Relaxed point defects in AlAsZnS (Pmn21)

Each is one defect in a periodic cell, named by the atoms that it adds and removes. Nearby atoms may have rearranged, and its site needn't be the most stable one. Unless it was free, the lattice is the bulk crystal's, which may come from another functional.

One interstitial As atom (Al12As13S12Zn12, charge +2, atomic moments summing to 0.6 μB), loosely relaxed in r2SCAN:
49
Lattice="0 7.7967 -5.5268 0 7.7967 5.5268 11.8011 0 0" pbc="T T T"
As 9.988 8.612 -4.278
As 2.055 8.745 -4.159
As 5.92 8.857 -4.122
Al 9.883 6.618 -2.793
Al 2.007 6.742 -2.789
Al 5.87 6.846 -2.767
Zn 2.083 10.642 -2.733
Zn 5.673 10.744 -2.679
Zn 8.928 11.553 -2.556
As 10.141 9.484 -2.035
As 0.04 6.716 -1.354
As 7.887 6.872 -1.438
S 0.048 2.932 -1.271
S 3.967 2.959 -1.265
S 7.902 3.004 -1.254
As 3.938 6.794 -1.345
S 0.217 10.625 -1.249
S 3.859 10.747 -1.215
S 7.417 10.89 -1.051
Al 0.192 0.957 -0.118
Al 4 1 -0.059
Al 7.855 1.089 -0.003
Zn 7.787 4.982 0.033
Al 3.971 8.795 0.011
Al 7.885 8.834 0.011
Zn 0.119 4.807 0.132
Zn 3.973 4.884 0.101
Al 0.135 8.694 0.108
Zn 0.005 12.681 0.138
Zn 3.952 12.674 0.169
Zn 7.78 12.842 0.272
S 9.795 5.003 1.381
As 5.935 8.814 1.425
As 9.88 8.874 1.386
S 2.026 4.792 1.489
S 5.922 4.871 1.495
As 2.069 8.761 1.488
S 9.833 12.535 1.465
S 1.96 12.597 1.491
S 5.864 12.674 1.591
Al 9.857 6.89 2.749
Al 2.055 6.709 2.767
Al 5.921 6.801 2.771
Zn 2.017 10.703 2.901
Zn 5.924 10.705 2.909
Zn 9.866 10.686 2.947
As 0.044 6.711 4.106
As 3.988 6.739 4.194
As 7.909 6.837 4.192

One interstitial As atom (Al12As13S12Zn12, charge -2, atomic moments summing to 0.6 μB), loosely relaxed in r2SCAN:
49
Lattice="0 7.7967 -5.5268 0 7.7967 5.5268 11.8011 0 0" pbc="T T T"
As 1.962 8.941 -4.203
As 5.9 8.932 -4.084
As 9.892 8.99 -4.104
Al 5.938 6.826 -2.853
Al 2.011 6.89 -2.934
Al 9.867 6.88 -2.889
Zn 9.615 10.98 -2.697
Zn 1.924 10.756 -2.609
Zn 5.964 10.784 -2.531
As 7.92 6.828 -1.485
As 0.072 6.878 -1.542
As 3.939 6.856 -1.498
S 0.067 2.943 -1.42
S 7.932 2.93 -1.402
S 3.951 2.964 -1.368
S 11.748 10.779 -1.253
S 3.899 10.73 -1.184
S 7.847 10.647 -0.971
Zn 0.289 4.944 -0.18
Zn 8.262 4.884 -0.159
Al 11.787 1.059 -0.081
Zn 3.745 4.941 -0.106
Al 11.78 8.801 -0.062
Al 3.96 1.098 -0.005
Al 3.951 8.772 0.003
Al 7.902 1.165 0.094
Al 7.88 8.682 0.101
Zn 0.023 12.712 0.104
Zn 3.923 12.718 0.103
Zn 7.879 12.717 0.166
S 10.347 4.893 1.221
As 1.956 8.745 1.346
As 9.874 8.644 1.423
S 1.924 4.87 1.475
As 5.887 8.659 1.45
S 5.879 12.635 1.505
S 1.979 12.656 1.48
S 9.877 12.651 1.501
S 5.03 4.851 1.726
As 7.593 4.785 2.045
Al 9.658 6.536 2.717
Al 5.964 6.634 2.837
Al 1.943 6.774 2.785
Zn 5.939 10.649 2.807
Zn 9.874 10.628 2.764
Zn 2.018 10.659 2.775
As 11.722 6.789 4.139
As 3.924 6.865 4.223
As 7.864 6.939 4.384

One interstitial Al atom (Al13As12S12Zn12, charge +3), loosely relaxed in r2SCAN:
49
Lattice="0 7.7967 -5.5268 0 7.7967 5.5268 11.8011 0 0" pbc="T T T"
As 9.834 8.852 -4.214
As 1.971 8.821 -4.139
As 5.898 8.821 -4.138
Al 9.835 6.795 -2.96
Al 2.08 6.769 -2.883
Al 5.786 6.769 -2.883
Zn 2.003 10.7 -2.653
Zn 5.866 10.7 -2.653
Zn 9.838 10.556 -2.56
As 0.002 6.815 -1.416
As 3.932 6.764 -1.354
As 7.866 6.812 -1.416
S 0.02 2.934 -1.332
S 3.933 2.947 -1.29
S 7.846 2.934 -1.331
S 0.006 10.803 -1.313
S 3.935 10.766 -1.291
S 7.866 10.801 -1.315
Al 3.935 8.83 -0.063
Al 0.037 1.01 -0.038
Al 3.935 1.006 -0.043
Al 7.831 1.011 -0.038
Al 9.834 6.746 -0.003
Al 0.096 8.918 -0.044
Al 7.772 8.917 -0.044
Zn 0.193 4.785 0.054
Zn 3.932 4.841 0.094
Zn 7.674 4.785 0.056
Zn 0.033 12.7 0.116
Zn 3.934 12.687 0.077
Zn 7.834 12.698 0.115
As 9.834 8.802 1.349
S 9.833 4.932 1.405
As 1.997 8.805 1.377
As 5.872 8.805 1.377
S 9.834 12.597 1.447
S 1.998 4.827 1.482
S 5.867 4.827 1.482
S 1.974 12.619 1.473
S 5.892 12.619 1.473
Al 1.991 6.781 2.717
Al 5.877 6.781 2.716
Zn 2.017 10.698 2.849
Zn 5.85 10.698 2.85
Al 9.833 6.798 2.913
Zn 9.833 10.813 2.958
As 3.934 6.787 4.138
As 0.049 6.787 4.157
As 7.816 6.787 4.159

S in place of one Al atom (Al11As12S13Zn12, charge +3), loosely relaxed in r2SCAN:
48
Lattice="0 7.7967 -5.5268 0 7.7967 5.5268 11.8011 0 0" pbc="T T T"
As 1.989 8.788 -4.146
As 5.894 8.831 -4.145
As 9.809 8.772 -4.137
Al 5.895 6.767 -2.854
Al 1.941 6.673 -2.79
Al 9.853 6.653 -2.784
Zn 5.898 10.753 -2.693
Zn 1.946 10.776 -2.648
Zn 9.853 10.767 -2.648
As 11.799 6.743 -1.389
As 3.929 6.833 -1.439
As 7.863 6.831 -1.441
S 3.932 3.002 -1.297
S 7.875 2.994 -1.289
S -0.001 10.765 -1.308
S 3.923 10.754 -1.342
S 7.876 10.751 -1.344
S 0.001 2.922 -1.19
Al 3.993 1.028 -0.152
Al 7.802 1.02 -0.142
Al 3.943 8.839 -0.058
Al 7.854 8.837 -0.059
S 11.799 0.93 -0.002
Al 0 8.803 -0.024
Zn 3.926 4.935 0.085
Zn 7.875 4.932 0.086
Zn 7.837 12.648 0.081
Zn 3.957 12.651 0.08
Zn 11.797 4.903 0.193
Zn 11.795 12.584 0.215
S 5.899 4.863 1.421
As 1.967 8.829 1.355
As 5.9 8.828 1.356
As 9.832 8.816 1.353
S 5.898 12.619 1.45
S 1.951 4.884 1.506
S 9.847 4.875 1.507
S 1.975 12.583 1.465
S 9.819 12.569 1.469
Al 5.9 6.792 2.675
Al 9.748 6.84 2.719
Al 2.05 6.851 2.718
Zn 5.905 10.715 2.845
Zn 2.013 10.669 2.874
Zn 9.79 10.653 2.878
As 3.965 6.764 4.138
As 7.834 6.761 4.141
As -0.001 6.758 4.189

S in place of one Al atom (Al11As12S13Zn12, charge +1), loosely relaxed in r2SCAN:
48
Lattice="0 7.7967 -5.5268 0 7.7967 5.5268 11.8011 0 0" pbc="T T T"
As 5.899 8.799 -4.16
As 1.97 8.699 -4.105
As 9.833 8.703 -4.113
Al 5.903 6.753 -2.822
Al 1.958 6.661 -2.74
Al 9.843 6.667 -2.743
Zn 1.915 10.734 -2.692
Zn 5.9 10.701 -2.682
Zn 9.884 10.731 -2.692
S 11.796 3.303 -1.493
As 3.946 6.78 -1.39
As 7.858 6.782 -1.388
As -0.001 6.86 -1.373
S 3.906 10.727 -1.353
S 7.893 10.726 -1.352
S 3.919 2.974 -1.291
S 7.877 2.976 -1.293
S 0 10.768 -1.298
Al 3.948 1.012 -0.12
Al 7.852 1.014 -0.121
Al 3.917 8.814 -0.046
Al 7.882 8.814 -0.044
Al 11.798 8.846 -0.017
Zn 3.957 12.661 0.047
Zn 7.837 12.663 0.045
S 0.007 0.764 0.105
Zn 3.917 4.891 0.121
Zn 7.884 4.891 0.122
Zn 11.799 4.947 0.073
Zn 11.798 12.579 0.22
As 5.898 8.838 1.341
As 1.962 8.85 1.386
As 9.835 8.853 1.388
S 2.02 12.627 1.423
S 5.898 12.615 1.444
S 9.775 12.633 1.419
S 5.899 4.834 1.459
S 1.924 4.878 1.503
S 9.874 4.876 1.505
Al 1.992 6.843 2.733
Al 5.898 6.803 2.663
Al 9.8 6.844 2.733
Zn 1.923 10.744 2.88
Zn 5.897 10.705 2.868
Zn 9.869 10.752 2.876
As 3.957 6.775 4.109
As 7.837 6.777 4.109
As 11.796 6.666 4.236

S in place of one Al atom (Al11As12S13Zn12, charge +2, atomic moments summing to 0.7 μB), relaxed in r2SCAN:
48
Lattice="0 7.7967 -5.5268 0 7.7967 5.5268 11.8011 0 0" pbc="T T T"
As 5.897 8.808 -4.151
As 1.962 8.74 -4.143
As 9.837 8.732 -4.138
Al 1.963 6.673 -2.774
Al 9.835 6.665 -2.769
Al 5.898 6.757 -2.829
Zn 5.896 10.722 -2.692
Zn 9.872 10.745 -2.671
Zn 1.926 10.75 -2.674
S 0.001 3.243 -1.393
As -0.001 6.801 -1.399
As 3.934 6.802 -1.408
As 7.862 6.801 -1.407
S 3.911 10.735 -1.35
S 7.885 10.733 -1.352
S 3.922 2.981 -1.293
S 7.879 2.98 -1.291
S -0.001 10.746 -1.299
Al 3.971 1.014 -0.136
Al 7.827 1.012 -0.132
Al 3.928 8.825 -0.048
Al 7.87 8.823 -0.048
Al 11.8 8.811 -0.007
S 11.799 0.8 0.061
Zn 3.926 4.905 0.102
Zn 7.874 4.904 0.104
Zn 7.837 12.649 0.062
Zn 3.961 12.65 0.061
Zn 11.798 4.947 0.161
Zn 11.799 12.573 0.204
As 5.899 8.837 1.349
S 5.899 4.848 1.446
As 1.965 8.843 1.383
As 9.833 8.839 1.384
S 1.998 12.609 1.436
S 5.899 12.614 1.448
S 9.8 12.604 1.438
S 1.942 4.883 1.509
S 9.856 4.878 1.511
Al 2.019 6.846 2.734
Al 5.899 6.801 2.668
Al 9.776 6.842 2.735
Zn 1.958 10.727 2.879
Zn 5.9 10.709 2.862
Zn 9.844 10.723 2.882
As 3.962 6.764 4.123
As 7.834 6.764 4.125
As 11.798 6.694 4.221

As in place of one Zn atom (Al12As13S12Zn11, charge +3), loosely relaxed in r2SCAN:
48
Lattice="0 7.7967 -5.5268 0 7.7967 5.5268 11.8011 0 0" pbc="T T T"
As 5.899 8.769 -4.174
As 1.971 8.799 -4.126
As 9.82 8.809 -4.133
Al 2.087 6.727 -2.845
Al 9.726 6.738 -2.846
Al 5.909 6.758 -2.821
Zn 5.899 10.66 -2.687
Zn 1.952 10.638 -2.603
Zn 9.83 10.644 -2.604
As 0.007 6.868 -1.468
As 3.961 6.789 -1.373
As 7.853 6.784 -1.37
S 3.94 2.928 -1.277
S 7.861 2.927 -1.282
S 0.004 3.026 -1.265
S 3.928 10.757 -1.331
S 7.862 10.757 -1.322
S 11.795 10.778 -1.292
Al 3.944 0.961 -0.061
Al 7.857 0.965 -0.064
Al 3.953 8.836 -0.058
Al 7.846 8.831 -0.056
Al 11.799 0.972 0.043
Zn 4.052 4.863 0.021
Zn 7.765 4.86 0.031
Al -0.001 8.912 0.047
As 11.794 4.919 0.069
Zn 3.967 12.651 0.083
Zn 7.83 12.654 0.087
Zn 11.792 12.701 0.112
S 1.881 4.865 1.426
S 9.891 4.86 1.449
As 1.982 8.844 1.37
As 5.899 8.82 1.359
As 9.817 8.842 1.37
S 1.975 12.624 1.441
S 9.823 12.626 1.447
S 5.902 4.805 1.476
S 5.897 12.61 1.47
Al 5.897 6.783 2.672
Al 9.843 6.865 2.75
Al 1.946 6.869 2.75
Zn 2.09 10.746 2.828
Zn 9.721 10.743 2.832
Zn 5.901 10.691 2.855
As 3.94 6.733 4.102
As 7.85 6.733 4.106
As 11.796 6.81 4.146

As in place of one Zn atom (Al12As13S12Zn11, charge +2, atomic moments summing to 0.7 μB), relaxed in r2SCAN:
48
Lattice="0 7.7967 -5.5268 0 7.7967 5.5268 11.8011 0 0" pbc="T T T"
As 5.897 8.806 -4.163
As 1.958 8.811 -4.142
As 9.837 8.812 -4.144
Al 2.053 6.745 -2.847
Al 9.756 6.745 -2.845
Al 5.905 6.777 -2.833
Zn 5.899 10.69 -2.672
Zn 1.987 10.673 -2.627
Zn 9.806 10.67 -2.625
S 0.004 2.948 -1.372
As 0.005 6.802 -1.437
As 3.955 6.79 -1.395
As 7.851 6.786 -1.393
S 3.941 2.949 -1.287
S 7.861 2.949 -1.287
S 11.799 10.749 -1.309
S 3.942 10.757 -1.305
S 7.853 10.755 -1.301
Al 3.955 8.821 -0.058
Al 7.845 8.817 -0.057
Al 3.94 1.001 -0.043
Al 7.858 1.003 -0.041
Al 11.799 0.971 -0.013
Zn 4.026 4.888 0.049
Al 0.001 8.863 0.019
As 11.799 4.833 0.099
Zn 7.774 4.886 0.056
Zn 3.966 12.672 0.085
Zn 7.833 12.671 0.087
Zn 11.793 12.677 0.089
As 1.986 8.82 1.36
As 5.9 8.816 1.363
As 9.816 8.815 1.359
S 1.975 12.629 1.434
S 9.822 12.624 1.44
S 5.896 4.83 1.483
S 2.056 4.867 1.49
S 9.724 4.864 1.513
S 5.898 12.62 1.472
Al 5.897 6.793 2.7
Al 1.977 6.844 2.753
Al 9.812 6.841 2.757
Zn 2.076 10.729 2.809
Zn 9.733 10.721 2.813
Zn 5.902 10.695 2.857
As 3.947 6.773 4.133
As 7.842 6.774 4.138
As 11.796 6.78 4.122

As in place of one Al atom (Al11As13S12Zn12, charge +1, atomic moments summing to 0.6 μB), relaxed in r2SCAN:
48
Lattice="0 7.7967 -5.5268 0 7.7967 5.5268 11.8011 0 0" pbc="T T T"
As 5.9 8.812 -4.157
As 2.001 8.773 -4.114
As 9.796 8.77 -4.114
Al 1.966 6.716 -2.775
Al 9.832 6.714 -2.774
Al 5.899 6.774 -2.817
Zn 1.942 10.735 -2.661
Zn 5.898 10.703 -2.666
Zn 9.853 10.73 -2.658
S 0 3.148 -1.394
As 3.939 6.787 -1.395
As 7.859 6.786 -1.394
As 11.799 6.81 -1.392
S 3.935 2.969 -1.292
S 7.865 2.968 -1.292
S 3.918 10.744 -1.315
S 7.878 10.742 -1.315
S 11.8 10.752 -1.292
Al 3.956 1.014 -0.087
Al 7.843 1.012 -0.088
As 11.8 0.972 -0.045
Al 3.928 8.812 -0.044
Al 7.87 8.811 -0.043
Al 11.8 8.817 -0.027
Zn 3.938 4.894 0.105
Zn 7.86 4.893 0.105
Zn 11.797 4.944 0.119
Zn 3.962 12.674 0.075
Zn 7.837 12.672 0.076
Zn 11.799 12.617 0.173
As 1.963 8.82 1.375
As 5.898 8.819 1.355
As 9.835 8.818 1.376
S 1.995 12.624 1.448
S 9.804 12.622 1.449
S 5.899 4.83 1.468
S 9.841 4.847 1.481
S 1.955 4.851 1.477
S 5.899 12.625 1.466
Al 1.999 6.8 2.718
Al 5.899 6.788 2.69
Al 9.797 6.799 2.719
Zn 1.99 10.716 2.854
Zn 5.9 10.698 2.856
Zn 9.811 10.714 2.855
As 11.799 6.667 4.137
As 3.95 6.779 4.126
As 7.846 6.776 4.126

Zn in place of one S atom (Al12As12S11Zn13, charge +4), loosely relaxed in r2SCAN:
48
Lattice="0 7.7967 -5.5268 0 7.7967 5.5268 11.8011 0 0" pbc="T T T"
As 1.998 8.74 -4.184
As 9.806 8.716 -4.196
As 5.902 8.811 -4.134
Zn 2.539 10.633 -2.94
Zn 9.258 10.601 -2.942
Al 9.76 6.745 -2.772
Al 2.045 6.764 -2.764
Al 5.904 6.77 -2.827
Zn 5.903 10.655 -2.613
As -0.001 6.782 -1.481
As 3.969 6.779 -1.37
As 7.839 6.774 -1.372
S 0.001 2.904 -1.337
S 3.94 2.932 -1.302
S 7.865 2.915 -1.303
S 7.814 10.748 -1.223
S 3.993 10.762 -1.227
Al 3.99 0.995 -0.066
Al 7.814 0.976 -0.068
Zn 7.612 4.834 -0.051
Zn 11.799 4.844 -0.117
Zn 4.146 4.845 -0.022
Al 3.983 8.783 -0.041
Al 7.817 8.771 -0.034
Al 0.005 1.122 0.056
Zn 3.974 12.691 0.147
Zn 7.826 12.682 0.144
Al 11.8 8.381 0.247
Zn 0.003 13.074 0.488
As 5.898 8.795 1.398
As 9.785 8.85 1.37
As 2.012 8.871 1.362
S 5.898 4.777 1.513
S 9.894 4.82 1.525
S 1.951 4.853 1.496
S 2.002 12.626 1.506
S 5.901 12.61 1.502
S 9.804 12.609 1.498
Zn 0.03 4.879 2.741
Al 5.898 6.765 2.697
Al 2.105 6.901 2.764
Al 9.697 6.869 2.763
Zn 1.993 10.715 2.899
Zn 5.902 10.684 2.857
Zn 9.81 10.701 2.897
As 11.798 6.808 4.136
As 3.992 6.749 4.175
As 7.804 6.735 4.167

Zn in place of one S atom (Al12As12S11Zn13, charge -2), loosely relaxed in r2SCAN:
48
Lattice="0 7.7967 -5.5268 0 7.7967 5.5268 11.8011 0 0" pbc="T T T"
As 1.974 8.746 -4.284
As 9.81 8.836 -4.258
As 5.886 8.825 -4.219
Zn 9.804 10.839 -2.884
Al 1.967 6.83 -2.798
Al 5.88 6.838 -2.835
Al 9.859 6.925 -2.752
Zn 5.87 10.705 -2.682
Zn 1.721 10.251 -2.396
Zn 11.566 11.451 -1.547
As 3.942 6.833 -1.381
As 7.829 6.933 -1.437
As 0.038 7.009 -1.359
S 7.815 10.82 -1.361
S 0.002 2.933 -1.305
S 3.988 2.968 -1.28
S 7.84 2.978 -1.308
S 3.971 10.725 -1.296
Al 0.288 9.397 -0.203
Al 11.789 0.876 -0.144
Al 3.942 0.978 -0.114
Al 7.852 0.998 -0.107
Al 7.936 8.925 -0.053
Zn 0.024 4.985 0.007
Zn 7.777 4.996 -0.036
Al 3.992 8.837 0.002
Zn 7.937 12.74 0.036
Zn 3.85 4.918 0.104
Zn 3.957 12.66 0.072
Zn 11.786 12.089 0.66
S 9.728 4.965 1.218
As 9.991 8.917 1.247
S 5.872 4.847 1.415
As 2.029 8.784 1.42
As 5.977 8.839 1.375
S 5.938 12.684 1.446
S 1.924 4.742 1.458
S 2.113 12.634 1.615
S 9.72 12.739 1.641
Al 9.903 6.822 2.577
Al 1.919 6.69 2.686
Al 5.914 6.776 2.674
Zn 5.909 10.743 2.832
Zn 2.018 10.651 2.92
Zn 9.805 10.693 2.857
As 7.91 6.811 4.023
As 11.773 6.515 4.122
As 3.94 6.744 4.071

Zn in place of one S atom (Al12As12S11Zn13, charge -4), loosely relaxed in r2SCAN:
48
Lattice="0 7.7967 -5.5268 0 7.7967 5.5268 11.8011 0 0" pbc="T T T"
As 1.952 8.779 -4.252
As 5.9 8.807 -4.206
As 9.84 8.801 -4.241
Al 1.921 6.83 -2.79
Al 5.902 6.828 -2.805
Al 9.883 6.849 -2.787
Zn 5.905 10.685 -2.66
Zn 1.775 10.292 -2.334
Zn 10.057 10.323 -2.326
Zn 0.036 11.757 -1.731
As 3.943 6.871 -1.416
As 7.862 6.882 -1.413
S 3.974 2.935 -1.277
S 7.832 2.954 -1.279
S 11.799 2.998 -1.301
As 0.003 6.927 -1.34
S 4.016 10.715 -1.272
S 7.795 10.76 -1.267
Al 0.014 9.477 -0.472
Al 11.786 0.935 -0.202
Al 3.918 0.958 -0.074
Al 7.883 0.977 -0.077
Zn 0.002 4.967 0.047
Zn 3.899 4.956 0.042
Al 3.909 8.828 0.036
Al 7.897 8.856 0.025
Zn 7.91 4.968 0.05
Zn 3.897 12.651 0.089
Zn 7.893 12.685 0.103
Zn 11.778 11.879 0.612
As 1.883 8.783 1.334
As 9.926 8.803 1.317
S 2.019 4.835 1.363
S 5.903 4.83 1.428
S 9.788 4.846 1.372
As 5.906 8.786 1.412
S 5.895 12.66 1.498
S 2.1 12.637 1.628
S 9.699 12.653 1.63
Al 9.889 6.755 2.648
Al 1.901 6.732 2.653
Al 5.898 6.735 2.727
Zn 1.993 10.604 2.879
Zn 9.81 10.61 2.879
Zn 5.9 10.701 2.865
As 3.909 6.733 4.091
As 7.884 6.756 4.094
As 11.787 6.562 4.153

Zn in place of one S atom (Al12As12S11Zn13, charge +3, atomic moments summing to 0.5 μB), loosely relaxed in r2SCAN:
48
Lattice="0 7.7967 -5.5268 0 7.7967 5.5268 11.8011 0 0" pbc="T T T"
As 9.818 8.745 -4.185
As 1.983 8.764 -4.175
As 5.901 8.808 -4.139
Zn 9.442 10.647 -2.864
Al 2.023 6.77 -2.784
Al 5.901 6.768 -2.817
Al 9.78 6.758 -2.785
Zn 2.338 10.667 -2.844
Zn 5.899 10.69 -2.662
Zn 0.013 12.158 -2.4
As 0 6.747 -1.466
As 3.952 6.777 -1.376
As 7.85 6.771 -1.376
S 0.003 2.92 -1.311
S 7.872 2.945 -1.297
S 3.933 2.952 -1.297
S 3.977 10.772 -1.261
S 7.825 10.764 -1.262
Al 3.974 1.014 -0.057
Al 7.827 1.003 -0.061
Al 3.976 8.8 -0.058
Al 7.829 8.793 -0.056
Al 0.004 1.055 0.008
Zn 0.01 4.851 -0.01
Zn 4.05 4.86 0.043
Zn 7.747 4.854 0.04
Zn 3.968 12.703 0.116
Zn 7.833 12.699 0.114
Al 0.001 8.417 0.203
Zn 0.002 12.967 0.338
As 5.902 8.817 1.381
As 2.009 8.882 1.354
As 9.793 8.871 1.359
S 5.901 4.819 1.492
S 1.929 4.872 1.478
S 9.892 4.852 1.49
S 1.988 12.635 1.474
S 5.902 12.621 1.482
S 9.816 12.624 1.471
Al 5.898 6.789 2.704
Al 9.748 6.848 2.715
Al 2.056 6.863 2.714
Zn 1.978 10.731 2.895
Zn 5.903 10.701 2.863
Zn 9.829 10.722 2.896
As 0.002 6.804 4.063
As 3.959 6.779 4.148
As 7.839 6.77 4.141

Zn in place of one S atom (Al12As12S11Zn13, charge -1, atomic moments summing to 0.5 μB), loosely relaxed in r2SCAN:
48
Lattice="0 7.7967 -5.5268 0 7.7967 5.5268 11.8011 0 0" pbc="T T T"
As 1.986 8.772 -4.276
As 9.818 8.793 -4.271
As 5.898 8.837 -4.211
Al 5.897 6.836 -2.856
Zn 9.867 10.747 -2.859
Al 1.954 6.875 -2.768
Al 9.845 6.894 -2.762
Zn 1.914 10.702 -2.838
Zn 5.897 10.702 -2.661
Zn 11.79 11.354 -1.589
As 3.96 6.867 -1.42
As 7.834 6.877 -1.423
S 0.003 2.921 -1.288
S 3.99 2.969 -1.293
S 7.816 2.972 -1.294
As 0.002 7.081 -1.345
S 3.93 10.762 -1.332
S 7.87 10.777 -1.34
Al 0.001 0.844 -0.129
Al 3.957 0.988 -0.111
Al 7.846 0.993 -0.107
Zn 3.98 4.948 0.018
Zn 0.011 5.019 -0.012
Zn 7.816 4.955 0.011
Al 3.936 8.861 -0.035
Al 7.877 8.873 -0.041
Al 0.02 9.323 0.043
Zn 3.913 12.684 0.069
Zn 7.893 12.693 0.071
Zn 11.792 12.052 0.656
S 2.019 4.878 1.299
S 9.783 4.902 1.274
S 5.901 4.839 1.428
As 1.981 8.825 1.412
As 5.909 8.835 1.362
As 9.836 8.843 1.4
S 5.898 12.669 1.442
S 2.062 12.671 1.625
S 9.738 12.691 1.631
Al 1.934 6.723 2.674
Al 9.876 6.737 2.662
Al 5.908 6.775 2.672
Zn 5.902 10.734 2.824
Zn 2.018 10.685 2.928
Zn 9.788 10.696 2.924
As 0 6.433 4.131
As 3.935 6.761 4.068
As 7.88 6.769 4.07

Zn in place of one S atom (Al12As12S11Zn13, charge -3, atomic moments summing to 0.5 μB), loosely relaxed in r2SCAN:
48
Lattice="0 7.7967 -5.5268 0 7.7967 5.5268 11.8011 0 0" pbc="T T T"
As 1.963 8.782 -4.236
As 5.898 8.787 -4.209
As 9.831 8.8 -4.232
Al 1.943 6.843 -2.77
Al 5.898 6.808 -2.811
Al 9.864 6.862 -2.764
Zn 5.898 10.668 -2.673
Zn 9.953 10.559 -2.51
Zn 1.816 10.473 -2.447
Zn 11.785 11.653 -1.569
As 3.951 6.851 -1.394
As 7.848 6.87 -1.404
S -0.001 2.939 -1.292
S 3.974 2.925 -1.275
S 7.832 2.941 -1.282
As 0.007 6.987 -1.342
S 4.016 10.716 -1.281
S 7.783 10.752 -1.285
Al 0.046 9.477 -0.364
Al 11.794 0.867 -0.157
Al 3.922 0.946 -0.079
Al 7.875 0.964 -0.081
Zn 3.909 4.924 0.049
Zn 7.881 4.945 0.037
Zn 0.006 4.973 0.021
Al 3.936 8.829 0.023
Al 7.885 8.853 0.01
Zn 3.899 12.649 0.084
Zn 7.907 12.68 0.083
Zn 11.796 11.921 0.738
S 9.787 4.839 1.341
As 1.905 8.793 1.326
As 9.925 8.824 1.299
S 2.004 4.801 1.368
S 5.9 4.818 1.432
As 5.915 8.79 1.414
S 5.903 12.651 1.476
S 2.108 12.641 1.66
S 9.699 12.666 1.657
Al 1.905 6.719 2.636
Al 9.898 6.749 2.62
Al 5.903 6.733 2.718
Zn 2.003 10.598 2.899
Zn 9.801 10.615 2.887
Zn 5.901 10.703 2.859
As 11.793 6.489 4.126
As 3.905 6.728 4.077
As 7.901 6.754 4.073

Zn in place of one As atom (Al12As11S12Zn13, charge +1), relaxed in r2SCAN:
48
Lattice="0 7.7967 -5.5268 0 7.7967 5.5268 11.8011 0 0" pbc="T T T"
As 1.796 8.615 -4.396
As 5.799 8.825 -4.136
As 9.692 8.945 -4.084
Al 1.946 6.714 -2.85
Al 5.895 6.781 -2.808
Al 9.851 6.845 -2.848
Zn 1.932 10.493 -2.792
Zn 5.832 10.704 -2.636
Zn 9.796 10.838 -2.604
As 3.905 6.761 -1.417
As 7.885 6.797 -1.419
As 11.8 6.8 -1.422
S 3.949 2.892 -1.317
S 7.901 3.033 -1.292
S 11.743 3.128 -1.333
S 3.828 10.64 -1.283
S 0.038 10.658 -1.339
S 7.813 10.81 -1.285
Al 3.891 0.942 -0.093
Al 11.465 1.241 -0.134
Al 7.836 8.836 -0.086
Al 7.765 1.109 -0.013
Zn 3.98 4.835 0.029
Al 3.875 8.717 0.026
Al 0.005 8.759 -0.014
Zn 0.308 12.534 -0.036
Zn 7.916 4.954 0.14
Zn 11.776 4.988 0.147
Zn 4.018 12.571 0.111
Zn 7.902 12.724 0.106
As 9.809 8.951 1.332
S 9.988 12.777 1.301
S 2.005 4.662 1.394
As 5.894 8.803 1.361
S 5.922 4.824 1.459
As 1.887 8.614 1.529
S 2.062 12.521 1.49
S 5.959 12.613 1.493
S 9.904 5.039 1.628
Al 5.955 6.771 2.683
Al 2.132 6.442 2.773
Al 9.774 7.076 2.823
Zn 9.832 10.878 2.771
Zn 1.961 10.602 2.904
Zn 5.938 10.687 2.87
As 4.055 6.671 4.159
Zn 0.154 6.914 4.248
As 7.844 6.865 4.198

Zn in place of one As atom (Al12As11S12Zn13, charge +3), loosely relaxed in r2SCAN:
48
Lattice="0 7.7967 -5.5268 0 7.7967 5.5268 11.8011 0 0" pbc="T T T"
As 2.028 8.787 -4.172
As 5.901 8.799 -4.17
As 9.775 8.782 -4.173
Al 1.977 6.775 -2.79
Al 5.9 6.777 -2.823
Al 9.825 6.768 -2.792
Zn 5.9 10.68 -2.682
Zn 2.02 10.702 -2.646
Zn 9.779 10.701 -2.645
As 0 6.803 -1.436
As 3.938 6.78 -1.403
As 7.863 6.776 -1.406
S 0.003 3.033 -1.33
S 3.958 2.976 -1.315
S 7.847 2.969 -1.317
S 3.944 10.732 -1.3
S 7.858 10.729 -1.3
S 11.799 10.761 -1.329
Al 7.825 1.046 -0.084
Al 3.978 1.052 -0.083
Al -0.001 8.787 -0.088
Al 3.957 8.792 -0.054
Al 7.843 8.787 -0.055
Zn 3.98 4.885 0.068
Zn 7.819 4.879 0.062
Zn -0.001 4.973 0.079
Zn 3.98 12.625 0.083
Zn 7.828 12.622 0.082
Al 0.002 1.476 0.268
Zn 0.007 12.267 0.396
S 9.841 4.807 1.443
As 5.901 8.792 1.377
As 9.867 8.847 1.366
As 1.934 8.861 1.363
S 1.951 4.815 1.451
S 5.9 4.817 1.471
S 1.993 12.64 1.455
S 5.903 12.628 1.454
S 9.815 12.631 1.454
Al 2.276 6.784 2.481
Al 9.518 6.771 2.478
Al 5.896 6.76 2.696
Zn 5.902 10.706 2.822
Zn 2.025 10.717 2.897
Zn 9.78 10.707 2.896
As 3.934 6.768 4.178
As 7.862 6.763 4.173
Zn 11.78 6.863 4.243
